Relaxed structures: C2/m PaOBr3(001) on F-43m InP(110)

2 cells of PaOBr3(001) on 3 of InP(110), with [010] along [1-10]; the film is strained by +4.1% and +2.4% in the plane and −3.1% along its normal. The learned potential PET-MAD placed the film on the substrate, for up to three pairs of terminations. DFT then relaxed up to 6 Å on each side of the interface, with the rest of the substrate held and the rest of the film rigid, and the same atoms of each slab alone.

The interface (36 Br, 33 In, 12 O, 33 P and 12 Pa atoms), relaxed in r2SCAN+rVV10:
126
Lattice="4.162 0 0 0 17.658 0 0 0 60.48" pbc="T T F"
P 2.079 4.235 6.952
P 2.079 10.121 6.952
P 2.079 16.007 6.952
In 4.16 5.468 7.613
In 4.16 11.354 7.613
In 4.16 17.24 7.613
In 2.084 2.93 9.172
In 2.084 8.816 9.172
In 2.084 14.702 9.172
P 0.002 1.466 9.272
P 0.002 7.352 9.272
P 0.002 13.238 9.272
P 2.082 4.383 11.306
P 2.082 10.269 11.306
P 2.082 16.155 11.306
In 0.002 5.865 11.366
In 0.002 11.752 11.366
In 0.002 17.637 11.366
P 0 1.472 13.412
In 2.081 2.943 13.412
P 0 7.357 13.412
In 2.081 8.829 13.412
P 0 13.243 13.412
In 2.081 14.715 13.412
In 0 0 15.493
P 2.081 4.415 15.493
In 0 5.886 15.493
P 2.081 10.3 15.493
In 0 11.772 15.493
P 2.081 16.186 15.493
P 0 1.472 17.574
In 2.081 2.943 17.574
P 0 7.357 17.574
In 2.081 8.829 17.574
P 0 13.243 17.574
In 2.081 14.715 17.574
In 0 0 19.655
P 2.081 4.415 19.655
In 0 5.886 19.655
P 2.081 10.3 19.655
In 0 11.772 19.655
P 2.081 16.186 19.655
P 0 1.472 21.736
In 2.081 2.943 21.736
P 0 7.357 21.736
In 2.081 8.829 21.736
P 0 13.243 21.736
In 2.081 14.715 21.736
In 0.006 11.695 23.743
In 0.023 0.028 23.819
In 0.014 5.885 23.818
P 2.104 16.196 23.799
P 2.093 4.39 23.868
P 2.089 10.246 23.861
P 0.016 13.209 25.777
In 2.087 14.666 25.849
P 0.024 1.463 25.941
P 0.045 7.439 25.879
In 2.108 2.98 26.058
In 2.131 8.893 26.076
In 4.117 17.103 27.506
In 0.03 5.682 27.69
In 0.143 11.567 27.657
P 2.041 15.801 28.085
P 2.11 4.394 28.204
P 2.23 10.312 28.286
Br 2.793 1.317 29.52
Br 0.325 8.002 29.696
Br 2.752 11.982 31.267
Br 0.561 16.044 31.448
Br 0.598 3.687 31.49
Pa 2.591 9.289 31.595
Pa 0.59 1.041 31.658
Br 2.535 6.702 32.246
O 0.534 9.526 32.387
O 2.667 0.973 32.477
O 0.58 0.975 33.846
O 2.617 9.687 33.816
Br 2.633 3.676 34.581
Br 0.552 12.505 34.581
Pa 2.641 0.999 34.691
Pa 0.56 9.828 34.691
Br 0.565 7.178 35.062
Br 2.646 16.007 35.062
Br 0.56 1.154 36.796
Br 2.641 9.983 36.796
Br 0.556 4.648 37.791
Br 2.637 13.477 37.791
Br 2.632 7.434 39.536
Br 0.551 16.263 39.536
Pa 2.639 4.78 39.897
Pa 0.558 13.61 39.897
Br 2.646 2.103 40.002
Br 0.565 10.932 40.002
O 0.559 4.846 40.745
O 2.64 13.675 40.745
O 2.639 5.149 42.09
O 0.558 13.978 42.09
Br 0.552 7.896 42.824
Br 2.633 16.725 42.824
Pa 0.56 5.219 42.935
Pa 2.641 14.048 42.935
Br 0.565 2.569 43.305
Br 2.646 11.398 43.305
Br 2.641 5.374 45.039
Br 0.56 14.203 45.039
Br 0.556 0.039 46.034
Br 2.637 8.868 46.034
Br 2.632 2.824 47.779
Br 0.551 11.653 47.779
Pa 2.639 0.171 48.14
Pa 0.558 9 48.14
Br 0.565 6.323 48.245
Br 2.646 15.152 48.245
O 0.554 0.239 49.002
O 2.635 9.068 49.002
O 2.637 0.381 50.446
O 0.556 9.21 50.446
Br 0.556 3.141 51.11
Br 2.637 11.97 51.11
Pa 0.554 0.476 51.287
Pa 2.635 9.305 51.287
Br 2.652 6.656 51.626
Br 0.571 15.485 51.626
Br 2.64 0.692 53.449
Br 0.559 9.521 53.449

The strained slab of C2/m PaOBr3(001) alone (36 Br, 12 O and 12 Pa atoms), relaxed in r2SCAN+rVV10:
60
Lattice="4.162 0 0 0 17.658 0 0 0 38.4" pbc="T T F"
Br 2.726 0.555 7.287
Br 0.645 9.392 7.287
Br 0.643 3.379 9.058
Br 2.724 12.212 9.06
Pa 0.644 0.744 9.413
Pa 2.725 9.577 9.412
Br 2.726 6.922 9.532
Br 0.645 15.747 9.537
O 2.726 0.818 10.268
O 0.644 9.65 10.267
O 0.644 0.964 11.621
O 2.725 9.793 11.621
Br 2.717 3.709 12.367
Br 0.636 12.538 12.367
Pa 2.725 1.032 12.478
Pa 0.644 9.861 12.478
Br 0.649 7.21 12.849
Br 2.73 16.04 12.849
Br 0.644 1.187 14.583
Br 2.725 10.016 14.583
Br 0.64 4.681 15.578
Br 2.721 13.51 15.578
Br 2.716 7.466 17.323
Br 0.635 16.295 17.323
Pa 2.723 4.813 17.684
Pa 0.642 13.642 17.684
Br 2.73 2.136 17.789
Br 0.649 10.965 17.789
O 0.642 4.879 18.532
O 2.724 13.708 18.532
O 2.723 5.182 19.877
O 0.642 14.011 19.877
Br 0.636 7.929 20.611
Br 2.717 16.758 20.611
Pa 0.644 5.252 20.722
Pa 2.725 14.081 20.722
Br 0.649 2.601 21.092
Br 2.73 11.43 21.092
Br 2.725 5.407 22.826
Br 0.644 14.236 22.826
Br 0.64 0.072 23.821
Br 2.721 8.901 23.821
Br 2.716 2.857 25.566
Br 0.635 11.686 25.566
Pa 2.723 0.204 25.927
Pa 0.642 9.033 25.927
Br 0.649 6.356 26.032
Br 2.73 15.184 26.032
O 0.638 0.271 26.789
O 2.719 9.1 26.789
O 2.721 0.413 28.233
O 0.64 9.242 28.233
Br 0.64 3.173 28.897
Br 2.721 12.002 28.897
Pa 0.637 0.509 29.074
Pa 2.718 9.338 29.074
Br 2.736 6.689 29.413
Br 0.655 15.518 29.413
Br 2.724 0.725 31.236
Br 0.642 9.554 31.236
